Relaxed crystal structures

LiZrGa2 (P4/mmm), relaxed in r2SCAN+rVV10:
{"group": "P4/mmm", "cell": {"a": 4.086, "c": 3.954}, "sites": [["Li", "1a", 0, 0, 0], ["Zr", "1c", 0.5, 0.5, 0], ["Ga", "2e", 0, 0.5, 0.5]]}

Zr2GaC (P63/mmc), relaxed in r2SCAN+rVV10:
{"group": "P6_3/mmc", "cell": {"a": 3.324, "c": 14.109}, "sites": [["Zr", "4f", "1/3", "2/3", 0.0896], ["Ga", "2d", "1/3", "2/3", 0.75], ["C", "2a", 0, 0, 0]]}

GaZrS2 (R-3m), relaxed in r2SCAN+rVV10:
{"group": "R-3m", "cell": {"a": 3.601, "c": 21.423}, "sites": [["Zr", "3a", 0, 0, 0], ["Ga", "3b", 0, 0, 0.5], ["S", "6c", 0, 0, 0.2595]]}

CsZr2Ga2Te2 (I4/mmm), relaxed in r2SCAN+rVV10:
{"group": "I4/mmm", "cell": {"a": 3.783, "c": 25.405}, "sites": [["Cs", "2a", 0, 0, 0], ["Ga", "4d", 0, 0.5, 0.25], ["Zr", "4e", 0, 0, 0.1628], ["Te", "4e", 0, 0, 0.3895]]}

GaZrTe (I4/mmm), relaxed in r2SCAN+rVV10:
{"group": "I4/mmm", "cell": {"a": 3.894, "c": 16.975}, "sites": [["Ga", "4c", 0, 0.5, 0], ["Zr", "4e", 0, 0, 0.1229], ["Te", "4e", 0, 0, 0.3131]]}

GaZrCl (P4/nmm), relaxed in r2SCAN+rVV10:
{"group": "P4/nmm", "origin": 2, "cell": {"a": 3.556, "c": 9.109}, "sites": [["Ga", "2a", 0.75, 0.25, 0], ["Zr", "2c", 0.25, 0.25, 0.2424], ["Cl", "2c", 0.25, 0.25, 0.6349]]}

GaZrSe (I4/mmm), relaxed in r2SCAN+rVV10:
{"group": "I4/mmm", "cell": {"a": 3.694, "c": 16.737}, "sites": [["Ga", "4c", 0, 0.5, 0], ["Zr", "4e", 0, 0, 0.1344], ["Se", "4e", 0, 0, 0.3092]]}

Ga2Zr2TeSe (P4mm), relaxed in r2SCAN+rVV10:
{"group": "P4mm", "cell": {"a": 3.755, "c": 8.755}, "sites": [["Ga", "2c", 0.5, 0, 0], ["Zr", "1a", 0, 0, 0.2614], ["Se", "1b", 0.5, 0.5, 0.3618], ["Te", "1a", 0, 0, 0.6158], ["Zr", "1b", 0.5, 0.5, 0.7431]]}

GaZrS (P4/nmm), relaxed in r2SCAN+rVV10:
{"group": "P4/nmm", "origin": 2, "cell": {"a": 3.578, "c": 8.318}, "sites": [["Ga", "2a", 0.75, 0.25, 0], ["Zr", "2c", 0.25, 0.25, 0.2842], ["S", "2c", 0.25, 0.25, 0.6192]]}

Ga2ZrTiSe2 (P4mm), relaxed in r2SCAN+rVV10:
{"group": "P4mm", "cell": {"a": 3.619, "c": 8.279}, "sites": [["Ga", "2c", 0.5, 0, 0], ["Zr", "1a", 0, 0, 0.2799], ["Se", "1b", 0.5, 0.5, 0.3933], ["Se", "1a", 0, 0, 0.639], ["Ti", "1b", 0.5, 0.5, 0.736]]}

Ga2HfZrSe2 (P4mm), relaxed in r2SCAN+rVV10:
{"group": "P4mm", "cell": {"a": 3.657, "c": 8.485}, "sites": [["Ga", "2c", 0.5, 0, 0], ["Zr", "1a", 0, 0, 0.2724], ["Se", "1b", 0.5, 0.5, 0.3835], ["Se", "1a", 0, 0, 0.6219], ["Hf", "1b", 0.5, 0.5, 0.7304]]}

GaZrSe (I4/mmm), relaxed in r2SCAN+rVV10:
{"group": "I4/mmm", "cell": {"a": 3.682, "c": 33.833}, "sites": [["Ga", "4c", 0, 0.5, 0], ["Ga", "4d", 0, 0.5, 0.25], ["Zr", "4e", 0, 0, 0.0668], ["Se", "4e", 0, 0, 0.1544], ["Zr", "4e", 0, 0, 0.3186], ["Se", "4e", 0, 0, 0.4052]]}

GaZrSe (Pnma), relaxed in r2SCAN+rVV10:
{"group": "Pnma", "cell": {"a": 6.786, "b": 3.63, "c": 9.363}, "sites": [["Zr", "4c", 0.2266, 0.25, 0.3346], ["Se", "4c", 0.0986, 0.25, 0.6438], ["Ga", "4c", 0.1121, 0.25, 0.0372]]}
